Relaxed structures from a DFT study of interstitial O in amorphous InGaZnO4 (cooled at 3 K/ps)

They can include metastable forms and reference structures, such as a clean host or a free molecule. Learned potentials proposed many of the starting structures, and made any amorphous part.

A periodic cell (Ga24In24O97Zn24, charge -2), relaxed in HSE06:
169
Lattice="12.8775 0 0 0 12.8775 0 0 0 12.8775" pbc="T T T"
O 5.74 1.393 0.334
O 5.368 4.386 0.268
O 3.078 2.393 0.518
O 8.357 8.908 0.624
O 10.652 10.665 0.558
O 10.047 1.086 0.669
O 11.115 7.205 0.67
Zn 11.798 0.449 0.84
O 1.238 10.101 0.768
In 3.234 4.446 0.939
Zn 9.208 12.127 0.987
O 5.856 8.495 1.068
In 3.402 11.221 1.066
Ga 7.586 7.254 1.187
Zn 10.242 8.868 1.197
O 9.778 4.48 1.292
In 2.227 8.137 1.393
Zn 12.4 10.647 1.384
O 5.546 11.564 1.512
O 0.532 1.303 1.554
O 3.523 6.515 1.617
Ga 6.116 0.45 1.815
In 8.863 2.494 1.768
In 7.003 10.143 1.838
O 1.34 4.256 1.911
Ga 10.503 6.018 1.928
Zn 6.045 4.598 2.105
O 7.869 0.635 2.26
O 6.618 6.396 2.507
O 9.168 7.247 2.502
O 0.763 7.52 2.646
O 3.543 9.286 2.624
O 8.72 11.014 2.589
O 11.873 12.202 2.618
Ga 0.916 2.696 2.709
O 7.203 3.295 2.763
In 4.926 7.629 2.808
O 11.544 9.395 2.832
O 2.57 11.965 2.762
Zn 0.618 5.638 2.993
Zn 0.85 12.701 2.989
O 4.253 4.166 3.071
O 5.193 0.996 3.318
O 11.561 5.489 3.305
Ga 4.147 2.425 3.56
O 9.838 2.617 3.741
In 10.512 10.94 3.726
O 2.349 2.057 3.764
Ga 12.868 8.631 3.821
O 6.685 9.012 3.784
Zn 8.123 12.598 3.912
O 12.441 2.733 3.985
Zn 11.169 1.176 4.205
In 8.485 7.942 4.281
In 2.974 10.648 4.253
Ga 10.892 4.122 4.351
Zn 3.497 5.242 4.584
O 1.098 9.886 4.647
In 7.885 3.303 4.653
O 1.636 5.585 4.661
O 6.555 11.745 4.659
O 9.879 12.645 4.74
O 4.673 6.885 4.784
O 0.693 0.148 4.906
O 9.224 4.853 4.958
O 9.473 9.604 5.023
Ga 6.188 10.083 5.252
Ga 2.254 1.088 5.368
In 5.601 0.487 5.483
O 4.402 2.226 5.48
O 12.5 7.893 5.486
O 7.617 1.451 5.61
O 4.367 9.882 5.588
O 3.443 12.524 5.556
O 6.345 4.477 5.677
Ga 6.026 6.274 5.938
Ga 0.99 6.711 5.877
Zn 12.798 2.716 6.045
O 11.725 4.284 6.033
O 7.736 7.082 5.992
O 11.818 10.683 6.26
O 11.342 1.298 6.362
Zn 3.909 8.142 6.38
Ga 0.524 9.461 6.467
Ga 5.026 3.528 6.614
O 3.772 4.833 6.574
In 9.327 0.85 6.709
Zn 8.87 5.458 6.684
O 2.029 8.074 6.653
Ga 10.045 10.258 6.655
In 12.661 12.588 6.709
O 1.488 1.96 6.798
O 6.866 9.875 6.958
O 1.439 11.061 7.259
O 5.391 7.292 7.355
O 0.666 5.832 7.479
In 3.446 11.784 7.54
O 9.405 11.801 7.487
O 5.592 12.652 7.495
Ga 11.831 5.128 7.648
Zn 7.761 8.302 7.68
O 9.618 8.96 7.842
O 10.263 6.031 7.949
O 5.79 2.711 8.036
Zn 2.516 5.064 7.986
O 9.085 2.502 8.114
O 7.716 5.004 8.22
O 0.04 8.892 8.323
Ga 6.192 11.023 8.252
Zn 1.243 7.418 8.734
O 0.191 0.227 8.773
O 3.246 0.498 8.84
Zn 1.747 1.69 8.825
Ga 7.418 3.273 8.797
O 4.487 10.517 8.826
O 11.971 3.785 8.915
O 3.064 6.659 9.136
In 0.503 10.955 9.152
Ga 10.273 3.222 9.337
O 2.31 3.644 9.288
In 5.234 6.779 9.313
In 5.256 1.063 9.351
Ga 8.974 6.098 9.389
O 7.524 7.394 9.444
In 11 8.825 9.395
O 11.376 10.931 9.413
Ga 9.308 11.453 9.371
O 7.434 11.575 9.43
O 9.916 0.125 10.125
O 7.14 2.102 10.237
O 5.279 4.886 10.182
O 0.513 6.297 10.226
O 9.249 4.503 10.269
In 11.945 0.782 10.494
Ga 3.709 3.933 10.531
O 10.106 7.252 10.518
O 1.886 10.466 10.508
O 9.45 9.981 10.598
In 0.544 4.162 10.663
Zn 3.694 11.231 10.713
O 4.453 2.328 10.923
O 0.733 2.066 10.992
O 10.607 2.396 10.958
O 5.08 12.571 10.958
Zn 2.618 6.663 11.09
O 4.697 7.281 11.337
In 8.234 8.442 11.302
O 12.286 9.064 11.311
O 6.483 9.591 11.32
Zn 6.708 11.529 11.299
In 8.758 1.169 11.51
Zn 11.083 10.823 11.562
O 2.59 4.794 11.749
In 12.065 6.924 11.733
Ga 1.159 9.506 11.874
O 11.95 4.834 12.005
Zn 5.883 5.774 11.954
Zn 6.34 2.915 12.108
O 12.31 12.385 12.055
In 10.016 4.109 12.176
Ga 5.146 8.818 12.246
O 7.599 6.59 12.345
O 1.612 7.756 12.316
Ga 4.149 1.15 12.366
O 3.723 9.926 12.364
O 8.005 12.342 12.389
O 2.862 12.719 12.55
O 8.251 2.916 12.613
Zn 1.521 1.395 12.696
